Relaxed crystal structures

NaMgF3 (Pm-3m), relaxed in HSE06:
{"group": "Pm-3m", "cell": {"a": 3.907}, "sites": [["Na", "1a", 0, 0, 0], ["Mg", "1b", 0.5, 0.5, 0.5], ["F", "3c", 0, 0.5, 0.5]]}

LiBaF3 (Pm-3m), relaxed in HSE06:
{"group": "Pm-3m", "cell": {"a": 3.996}, "sites": [["Ba", "1a", 0, 0, 0], ["Li", "1b", 0.5, 0.5, 0.5], ["F", "3c", 0, 0.5, 0.5]]}

CsCaF3 (Pm-3m), relaxed in HSE06:
{"group": "Pm-3m", "cell": {"a": 4.546}, "sites": [["Cs", "1a", 0, 0, 0], ["Ca", "1b", 0.5, 0.5, 0.5], ["F", "3c", 0, 0.5, 0.5]]}

CsMgF3 (Pm-3m), relaxed in HSE06:
{"group": "Pm-3m", "cell": {"a": 4.21}, "sites": [["Cs", "1a", 0, 0, 0], ["Mg", "1b", 0.5, 0.5, 0.5], ["F", "3c", 0, 0.5, 0.5]]}

LiRaF3 (Pm-3m), relaxed in HSE06:
{"group": "Pm-3m", "cell": {"a": 4.088}, "sites": [["Ra", "1a", 0, 0, 0], ["Li", "1b", 0.5, 0.5, 0.5], ["F", "3c", 0, 0.5, 0.5]]}

KMgF3 (Pm-3m), relaxed in HSE06:
{"group": "Pm-3m", "cell": {"a": 4.005}, "sites": [["K", "1a", 0, 0, 0], ["Mg", "1b", 0.5, 0.5, 0.5], ["F", "3c", 0, 0.5, 0.5]]}

FrMgF3 (Pm-3m), relaxed in HSE06:
{"group": "Pm-3m", "cell": {"a": 4.276}, "sites": [["Fr", "1a", 0, 0, 0], ["Mg", "1b", 0.5, 0.5, 0.5], ["F", "3c", 0, 0.5, 0.5]]}

LiRaF3 (P63/mmc), relaxed in HSE06:
{"group": "P6_3/mmc", "cell": {"a": 5.773, "c": 4.752}, "sites": [["Li", "2a", 0, 0, 0], ["Ra", "2d", "1/3", "2/3", 0.75], ["F", "6h", 0.1614, 0.3228, 0.25]]}

LiRaF3 (P4/nmm), relaxed in HSE06:
{"group": "P4/nmm", "origin": 1, "cell": {"a": 3.987, "c": 9.52}, "sites": [["Ra", "2c", 0, 0.5, 0.1841], ["Li", "2c", 0, 0.5, 0.5503], ["F", "2a", 0, 0, 0], ["F", "2b", 0, 0, 0.5], ["F", "2c", 0, 0.5, 0.7437]]}
